Relaxed structures: Fm-3m TiN(100) on R-3m Bi2Te2S(0001)

9 cells of TiN(100) on 5 of Bi2Te2S(0001), with [001] along [1-210]; the film is strained by +0.6% and −3.2% in the plane and +0.7% along its normal. The learned potential PET-MAD placed the film on the substrate, for up to three pairs of terminations. DFT then relaxed up to 6 Å on each side of the interface, with the rest of the substrate held and the rest of the film rigid, and the same atoms of each slab alone.

The interface (30 Bi, 54 N, 15 S, 30 Te and 54 Ti atoms), relaxed in r2SCAN+rVV10:
183
Lattice="4.2592 0 0 -2.1296 18.4428 0 0 0 56" pbc="T T F"
Te 0.006 0.003 7.438
Te 2.136 3.692 7.438
Te 0.006 7.38 7.438
Te 2.136 11.069 7.438
Te 0.006 14.757 7.438
Bi 2.135 1.235 9.21
Bi 0.005 4.924 9.21
Bi 2.135 8.612 9.21
Bi 0.005 12.301 9.21
Bi 2.135 15.989 9.21
S 0.005 2.462 10.952
S 2.134 6.15 10.952
S 0.005 9.839 10.952
S 2.134 13.527 10.952
S 0.005 17.216 10.952
Bi 0 0 12.676
Bi 2.13 3.689 12.676
Bi 0 7.377 12.676
Bi 2.13 11.066 12.676
Bi 0 14.754 12.676
Te 2.13 1.23 14.453
Te 0 4.918 14.453
Te 2.13 8.607 14.453
Te 0 12.295 14.453
Te 2.13 15.984 14.453
Te 0 2.459 17.633
Te 2.13 6.148 17.633
Te 0 9.836 17.633
Te 2.13 13.525 17.633
Te 0 17.213 17.633
Bi 0 0 19.41
Bi 2.13 3.689 19.41
Bi 0 7.377 19.41
Bi 2.13 11.066 19.41
Bi 0 14.754 19.41
S 2.13 1.23 21.14
S 0 4.918 21.14
S 2.13 8.607 21.14
S 0 12.295 21.14
S 2.13 15.984 21.14
Bi 0 2.459 22.87
Bi 2.13 6.148 22.87
Bi 0 9.836 22.87
Bi 2.13 13.525 22.87
Bi 0 17.213 22.87
Te 0 0 24.647
Te 2.13 3.689 24.647
Te 0 7.377 24.647
Te 2.13 11.066 24.647
Te 0 14.754 24.647
Te 2.13 1.23 27.826
Te 0 4.918 27.826
Te 2.13 8.607 27.826
Te 0 12.295 27.826
Te 2.13 15.984 27.826
Bi 0 2.459 29.604
Bi 2.13 6.148 29.604
Bi 0 9.836 29.604
Bi 2.13 13.525 29.604
Bi 0 17.213 29.604
S 2.129 3.665 31.348
S 0 14.783 31.336
S 0 0.01 31.397
S -0.001 7.433 31.402
S 2.129 11.008 31.392
Bi 2.13 1.232 33.043
Bi 0 4.914 33.012
Bi 2.129 8.631 33.048
Bi 0 12.29 33.03
Bi 2.13 16.002 32.988
Te -0.001 2.501 34.825
Te 2.128 6.059 34.833
Te -0.001 9.913 34.843
Te 2.128 13.511 34.814
Te 0.001 17.19 34.798
N 2.123 2.904 37.846
N -0.007 4.961 37.846
N 2.123 11.095 37.847
N -0.007 13.152 37.845
N -0.007 0.841 37.864
Ti -0.007 2.9 37.923
Ti 2.123 4.969 37.941
N 2.123 7.022 37.901
N -0.007 9.037 37.905
Ti 2.123 13.158 37.918
N 2.123 15.216 37.862
N -0.007 17.252 37.925
Ti 2.123 0.85 37.991
Ti -0.007 7.005 38.003
Ti 2.123 9.052 38.004
Ti -0.007 11.09 37.951
Ti -0.007 15.209 37.986
Ti 2.123 17.25 38.003
Ti -0.007 0.869 40.026
N 2.122 0.862 39.981
N -0.007 2.907 39.963
Ti 2.123 2.916 40.007
Ti -0.007 4.941 40.013
N 2.122 4.953 39.965
N -0.007 7.001 39.987
Ti 2.123 6.996 40.038
Ti -0.007 9.059 40.038
N 2.123 9.056 39.99
N -0.007 11.106 39.968
Ti 2.122 11.117 40.014
Ti -0.007 13.146 40.007
N 2.123 13.151 39.962
N -0.007 15.196 39.978
Ti 2.122 15.189 40.026
Ti -0.007 17.249 40.043
N 2.123 17.25 39.991
N -0.007 0.857 42.146
Ti 2.123 0.857 42.093
Ti -0.007 2.905 42.086
N 2.123 2.906 42.137
N -0.007 4.955 42.14
Ti 2.123 4.956 42.088
Ti -0.007 7.004 42.096
Ti 2.123 9.054 42.097
Ti -0.006 11.102 42.089
N 2.123 11.103 42.14
N -0.007 13.152 42.137
Ti 2.123 13.152 42.086
Ti -0.007 15.202 42.092
N 2.123 15.201 42.145
Ti 2.123 17.25 42.098
N 2.123 7.004 42.152
N -0.007 9.054 42.152
N -0.007 17.251 42.156
N 2.124 0.856 44.223
N -0.005 2.906 44.223
N 2.124 4.955 44.223
N -0.005 7.004 44.223
N 2.124 9.053 44.223
N -0.005 11.102 44.223
N 2.124 13.152 44.223
N -0.005 15.201 44.223
N 2.124 17.25 44.223
Ti -0.007 0.858 44.256
Ti 2.123 2.907 44.256
Ti -0.007 4.956 44.256
Ti 2.123 7.005 44.256
Ti -0.007 9.054 44.256
Ti 2.123 11.104 44.256
Ti -0.007 13.153 44.256
Ti 2.123 15.202 44.256
Ti -0.007 17.251 44.256
Ti 2.121 0.855 46.342
Ti -0.009 2.904 46.342
Ti 2.121 4.953 46.342
Ti -0.009 7.003 46.342
Ti 2.121 9.052 46.342
Ti -0.009 11.101 46.342
Ti 2.121 13.15 46.342
Ti -0.009 15.199 46.342
Ti 2.121 17.249 46.342
N -0.007 0.855 46.364
N 2.123 2.904 46.364
N -0.007 4.953 46.364
N 2.123 7.002 46.364
N -0.007 9.052 46.364
N 2.123 11.101 46.364
N -0.007 13.15 46.364
N 2.123 15.199 46.364
N -0.007 17.248 46.364
Ti -0.006 0.855 48.358
Ti 2.123 2.904 48.358
Ti -0.006 4.953 48.358
Ti 2.123 7.002 48.358
Ti -0.006 9.051 48.358
Ti 2.123 11.101 48.358
Ti -0.006 13.15 48.358
Ti 2.123 15.199 48.358
Ti -0.006 17.248 48.358
N 2.124 0.856 48.558
N -0.006 2.905 48.558
N 2.124 4.955 48.558
N -0.006 7.004 48.558
N 2.124 9.053 48.558
N -0.006 11.102 48.558
N 2.124 13.152 48.558
N -0.006 15.201 48.558
N 2.124 17.25 48.558

The strained slab of Fm-3m TiN(100) alone (54 N and 54 Ti atoms), relaxed in r2SCAN+rVV10:
108
Lattice="4.2592 0 0 -2.1296 18.4428 0 0 0 24" pbc="T T F"
N -0.005 0.859 6.645
N 2.125 2.908 6.645
N -0.005 4.958 6.645
N 2.125 7.007 6.644
N -0.005 9.056 6.645
N 2.125 11.105 6.645
N -0.005 13.155 6.645
N 2.125 15.204 6.645
N -0.005 17.253 6.645
Ti 2.125 0.859 6.826
Ti -0.005 2.909 6.826
Ti 2.125 4.958 6.826
Ti -0.005 7.007 6.826
Ti 2.125 9.056 6.826
Ti -0.005 11.105 6.826
Ti 2.125 13.155 6.826
Ti -0.005 15.204 6.826
Ti 2.125 17.253 6.826
N 2.125 0.86 8.808
N -0.004 2.909 8.808
N 2.125 4.958 8.808
N -0.004 7.007 8.808
N 2.125 9.056 8.808
N -0.005 11.105 8.808
N 2.125 13.155 8.808
N -0.004 15.204 8.808
N 2.125 17.253 8.808
Ti -0.005 0.86 8.859
Ti 2.125 2.909 8.859
Ti -0.005 4.958 8.859
Ti 2.125 7.007 8.86
Ti -0.005 9.056 8.859
Ti 2.125 11.105 8.859
Ti -0.005 13.155 8.86
Ti 2.125 15.204 8.859
Ti -0.005 17.253 8.859
Ti 2.125 0.859 10.909
Ti -0.004 2.909 10.909
Ti 2.125 4.958 10.909
Ti -0.004 7.007 10.909
Ti 2.125 9.056 10.909
Ti -0.004 11.105 10.909
Ti 2.126 13.155 10.909
Ti -0.004 15.204 10.909
Ti 2.125 17.253 10.909
N -0.005 0.859 10.973
N 2.125 2.909 10.973
N -0.004 4.958 10.973
N 2.125 7.007 10.973
N -0.005 9.056 10.973
N 2.125 11.105 10.973
N -0.004 13.155 10.973
N 2.125 15.204 10.973
N -0.004 17.253 10.973
N 2.126 0.859 13.049
N -0.004 2.909 13.049
N 2.126 4.958 13.049
N -0.004 7.007 13.049
N 2.126 9.056 13.049
N -0.004 11.105 13.049
N 2.126 13.155 13.049
N -0.004 15.204 13.049
N 2.126 17.253 13.049
Ti -0.005 0.86 13.082
Ti 2.125 2.91 13.082
Ti -0.005 4.959 13.082
Ti 2.125 7.008 13.082
Ti -0.005 9.057 13.082
Ti 2.125 11.106 13.082
Ti -0.005 13.156 13.082
Ti 2.125 15.205 13.082
Ti -0.005 17.254 13.082
N -0.005 0.858 15.189
Ti 2.123 0.858 15.167
Ti -0.007 2.907 15.167
N 2.124 2.907 15.189
N -0.005 4.956 15.189
Ti 2.123 4.956 15.167
Ti -0.007 7.005 15.167
N 2.124 7.005 15.189
N -0.005 9.054 15.189
Ti 2.123 9.055 15.167
Ti -0.007 11.104 15.167
N 2.124 11.104 15.189
N -0.005 13.153 15.189
Ti 2.123 13.153 15.167
Ti -0.007 15.202 15.167
N 2.124 15.202 15.189
N -0.005 17.251 15.189
Ti 2.123 17.252 15.167
Ti -0.004 0.858 17.183
Ti 2.125 2.907 17.183
Ti -0.004 4.956 17.183
Ti 2.125 7.005 17.183
Ti -0.004 9.054 17.183
Ti 2.125 11.104 17.183
Ti -0.004 13.153 17.183
Ti 2.125 15.202 17.183
Ti -0.004 17.251 17.183
N 2.126 0.859 17.383
N -0.004 2.908 17.383
N 2.126 4.958 17.383
N -0.004 7.007 17.383
N 2.126 9.056 17.383
N -0.004 11.105 17.383
N 2.126 13.154 17.383
N -0.004 15.204 17.383
N 2.126 17.253 17.383
